Relaxed structures: Al(111) on MgO(110) (rock salt structure)

The metal film is strained to fit the substrate, and the learned potential PET-MAD placed it. DFT then relaxed the substrate's upper half and the film's two nearest planes, with the rest of the film rigid.

The substrate's slab alone (42 Mg and 42 O atoms), relaxed in r2SCAN+rVV10:
84
Lattice="-5.9329 4.1952 0 -8.8994 -8.3904 0 0 0 27.8859" pbc="T T F"
O -8.902 -6.29 5.5
O -11.869 -2.095 5.5
O -8.902 -2.095 5.5
O -5.936 -2.095 5.5
O -2.969 -2.095 5.5
O -5.936 2.1 5.5
O -2.969 2.1 5.5
Mg -11.868 -4.196 5.569
Mg -8.902 -4.196 5.569
Mg -5.935 -4.196 5.569
Mg -8.902 0 5.569
Mg -5.935 0 5.569
Mg -2.969 0 5.569
Mg -0.003 0 5.569
Mg -10.384 -6.293 6.87
Mg -7.417 -6.293 6.87
O -13.351 -4.195 6.916
O -10.384 -4.195 6.916
O -7.418 -4.195 6.916
O -4.452 -4.195 6.916
Mg -10.384 -2.098 6.87
Mg -7.417 -2.098 6.87
Mg -4.451 -2.098 6.87
O -7.418 0 6.916
O -4.452 0 6.916
O -1.485 0 6.916
Mg -7.417 2.097 6.87
Mg -4.451 2.097 6.87
O -8.899 -6.293 8.44
Mg -11.866 -4.195 8.44
Mg -8.899 -4.195 8.44
Mg -5.933 -4.195 8.44
O -11.866 -2.098 8.44
O -8.899 -2.098 8.44
O -5.933 -2.098 8.44
O -2.966 -2.098 8.44
Mg -8.899 0 8.44
Mg -5.933 0 8.44
Mg -2.966 0 8.44
Mg 0 0 8.44
O -5.933 2.098 8.44
O -2.966 2.098 8.44
Mg -10.384 -6.293 9.87
Mg -7.417 -6.293 9.87
O -13.35 -4.195 9.888
O -10.384 -4.195 9.888
O -7.417 -4.195 9.888
O -4.451 -4.195 9.888
Mg -10.384 -2.098 9.87
Mg -7.417 -2.098 9.87
Mg -4.451 -2.098 9.87
O -7.417 0 9.888
O -4.451 0 9.888
O -1.484 0 9.888
Mg -7.417 2.098 9.87
Mg -4.451 2.098 9.87
O -8.901 -6.293 11.402
O -11.868 -2.098 11.402
O -8.901 -2.098 11.402
O -5.935 -2.098 11.402
O -2.968 -2.098 11.402
O -5.935 2.097 11.402
O -2.968 2.097 11.402
Mg -11.868 -4.195 11.456
Mg -8.901 -4.195 11.456
Mg -5.935 -4.195 11.456
Mg -8.901 0 11.456
Mg -5.935 0 11.456
Mg -2.968 0 11.456
Mg -0.002 0 11.456
Mg -10.385 -6.293 12.739
Mg -7.418 -6.293 12.739
Mg -10.385 -2.098 12.739
Mg -7.418 -2.098 12.739
Mg -4.452 -2.098 12.739
Mg -7.418 2.098 12.739
Mg -4.452 2.098 12.739
O -13.351 -4.195 12.82
O -10.385 -4.195 12.82
O -7.418 -4.195 12.82
O -4.452 -4.195 12.82
O -7.418 0 12.82
O -4.452 0 12.82
O -1.485 0 12.82

The strained film alone (52 Al atoms), relaxed in r2SCAN+rVV10:
52
Lattice="-5.9329 4.1952 0 -8.8994 -8.3904 0 0 0 27.8859" pbc="T T F"
Al -9.782 -5.691 15.065
Al -7.044 -5.368 15.065
Al -14.118 -3.755 15.065
Al -11.379 -3.432 15.065
Al -8.641 -3.109 15.065
Al -5.903 -2.787 15.065
Al -3.165 -2.464 15.065
Al -10.239 -0.85 15.065
Al -7.5 -0.528 15.065
Al -4.762 -0.205 15.065
Al -2.024 0.118 15.065
Al -6.359 2.054 15.065
Al -3.621 2.377 15.065
Al -11.063 -6.681 17.438
Al -8.324 -6.358 17.438
Al -12.66 -4.422 17.438
Al -9.922 -4.099 17.438
Al -7.183 -3.777 17.438
Al -4.445 -3.454 17.438
Al -11.519 -1.84 17.438
Al -8.781 -1.518 17.438
Al -6.042 -1.195 17.438
Al -3.304 -0.872 17.438
Al -7.64 1.064 17.438
Al -4.901 1.387 17.438
Al -6.499 3.646 17.438
Al -9.603 -7.336 19.738
Al -11.2 -5.078 19.738
Al -8.462 -4.755 19.738
Al -5.724 -4.432 19.738
Al -12.797 -2.819 19.738
Al -10.059 -2.496 19.738
Al -7.321 -2.173 19.738
Al -4.583 -1.85 19.738
Al -1.844 -1.528 19.738
Al -8.918 0.086 19.738
Al -6.18 0.409 19.738
Al -3.442 0.731 19.738
Al -5.039 2.99 19.738
Al -9.755 -5.723 22.042
Al -7.017 -5.4 22.042
Al -14.091 -3.787 22.042
Al -11.352 -3.464 22.042
Al -8.614 -3.141 22.042
Al -5.876 -2.819 22.042
Al -3.137 -2.496 22.042
Al -10.211 -0.882 22.042
Al -7.473 -0.56 22.042
Al -4.735 -0.237 22.042
Al -1.997 0.086 22.042
Al -6.332 2.022 22.042
Al -3.594 2.345 22.042
